Relaxed structures from a DFT study of rutile TiO2 with 1 Hf for Ti in 8 formula units; (101) film clamped to the lattice of IrO2

They can include metastable forms, forms that only their symmetry keeps from distorting, and reference structures, such as a clean host or a free molecule. Many lattices were held, and may come from another functional. Learned potentials proposed many of the starting structures, and made any amorphous part.

A crystal, started in the rutile structure (HfTi7O16), relaxed in PBEsol while clamped as a (101) film:
{"group": "P-1", "cell": {"a": 6.421, "b": 6.488, "c": 7.466, "alpha": 115.49, "beta": 113.49, "gamma": 92.27}, "sites": [["Hf", "1f", 0.5, 0, 0.5], ["O", "2i", 0.0101, 0.1957, 0.5018], ["O", "2i", 0.0722, 0.3874, 0.2523], ["O", "2i", 0.1661, 0.8568, 0.2342], ["O", "2i", 0.2386, 0.0527, 0.0006], ["O", "2i", 0.2616, 0.4456, 0.0032], ["O", "2i", 0.3181, 0.633, 0.7445], ["O", "2i", 0.4338, 0.1241, 0.77], ["O", "2i", 0.4863, 0.3115, 0.4989], ["Ti", "1g", 0, 0.5, 0.5], ["Ti", "2i", 0.1249, 0.1104, 0.7523], ["Ti", "2i", 0.2464, 0.7275, 0.991], ["Ti", "2i", 0.3729, 0.3634, 0.2478]]}

A crystal, started in the rutile structure (HfTi7O16), relaxed in r2SCAN+rVV10 while clamped as a (101) film:
{"group": "P-1", "cell": {"a": 6.423, "b": 6.477, "c": 7.48, "alpha": 115.35, "beta": 113.61, "gamma": 92.17}, "sites": [["Hf", "1f", 0.5, 0, 0.5], ["O", "2i", 0.0098, 0.1953, 0.5011], ["O", "2i", 0.0722, 0.3873, 0.2524], ["O", "2i", 0.1663, 0.8569, 0.2346], ["O", "2i", 0.239, 0.053, 0.0008], ["O", "2i", 0.2615, 0.4464, 0.0031], ["O", "2i", 0.3183, 0.6331, 0.745], ["O", "2i", 0.4333, 0.1236, 0.769], ["O", "2i", 0.4865, 0.3115, 0.4988], ["Ti", "1g", 0, 0.5, 0.5], ["Ti", "2i", 0.1254, 0.1141, 0.7527], ["Ti", "2i", 0.2464, 0.7322, 0.9914], ["Ti", "2i", 0.3731, 0.3662, 0.2478]]}

A crystal, started in the rutile structure (HfTi7O16), relaxed in LDA while clamped as a (101) film:
{"group": "P-1", "cell": {"a": 6.386, "b": 6.427, "c": 7.41, "alpha": 115.36, "beta": 113.67, "gamma": 92.26}, "sites": [["Hf", "1f", 0.5, 0, 0.5], ["O", "2i", 0.0117, 0.196, 0.5022], ["O", "2i", 0.0727, 0.3883, 0.2526], ["O", "2i", 0.1654, 0.8554, 0.2337], ["O", "2i", 0.2377, 0.0523, 0.0004], ["O", "2i", 0.2626, 0.4468, 0.0029], ["O", "2i", 0.3185, 0.6345, 0.7444], ["O", "2i", 0.4335, 0.1224, 0.77], ["O", "2i", 0.4848, 0.3118, 0.499], ["Ti", "1g", 0, 0.5, 0.5], ["Ti", "2i", 0.1254, 0.1173, 0.7521], ["Ti", "2i", 0.2459, 0.7359, 0.9907], ["Ti", "2i", 0.373, 0.3679, 0.2471]]}
